Relaxed crystal structures

Y2PtSi (Amm2), relaxed in r2SCAN:
{"group": "Amm2", "cell": {"a": 4.169, "b": 3.984, "c": 10.755}, "sites": [["Y", "2a", 0, 0, 0], ["Y", "2b", 0.5, 0, 0.2805], ["Pt", "2a", 0, 0, 0.7174], ["Si", "2b", 0.5, 0, 0.566]]}

YPtAl (Pnma), relaxed in r2SCAN:
{"group": "Pnma", "cell": {"a": 6.915, "b": 4.419, "c": 7.701}, "sites": [["Y", "4c", 0.0266, 0.25, 0.1828], ["Pt", "4c", 0.2756, 0.25, 0.8855], ["Al", "4c", 0.1466, 0.25, 0.5653]]}

YPtSi (Pnma), relaxed in r2SCAN:
{"group": "Pnma", "cell": {"a": 7.02, "b": 4.275, "c": 7.445}, "sites": [["Y", "4c", 0.0032, 0.25, 0.2014], ["Pt", "4c", 0.3008, 0.25, 0.9154], ["Si", "4c", 0.1867, 0.25, 0.588]]}

Y7Pt3 (P63mc), relaxed in r2SCAN:
{"group": "P6_3mc", "cell": {"a": 9.905, "c": 6.345}, "sites": [["Y", "2b", "1/3", "2/3", 0], ["Y", "6c", 0.1268, 0.8732, 0.1865], ["Y", "6c", 0.4605, 0.5395, 0.5106], ["Pt", "6c", 0.1895, 0.8105, 0.7676]]}

Li3YPt2 (C2/m), relaxed in r2SCAN:
{"group": "C2/m", "cell": {"a": 13.464, "b": 4.079, "c": 8.426, "beta": 119.5}, "sites": [["Li", "4i", 0.059, 0, 0.3932], ["Li", "4i", 0.2778, 0, 0.4455], ["Li", "4i", 0.4195, 0, 0.3083], ["Y", "4i", 0.135, 0, 0.0154], ["Pt", "4i", 0.2077, 0, 0.7422], ["Pt", "4i", 0.4345, 0, 0.8093]]}

Li3YPt2 (P-3m1), relaxed in r2SCAN:
{"group": "P-3m1", "cell": {"a": 4.218, "c": 6.546}, "sites": [["Y", "1a", 0, 0, 0], ["Pt", "2d", "1/3", "2/3", 0.2478], ["Li", "2d", "1/3", "2/3", 0.6502], ["Li", "1b", 0, 0, 0.5]]}

Y5Pt2 (C2/c), relaxed in r2SCAN:
{"group": "C2/c", "cell": {"a": 16.56, "b": 6.583, "c": 7.059, "beta": 96.65}, "sites": [["Y", "4e", 0, 0.0634, 0.25], ["Y", "8f", 0.0948, 0.3887, 0.9228], ["Y", "8f", 0.2185, 0.0643, 0.314], ["Pt", "8f", 0.1115, 0.209, 0.5712]]}
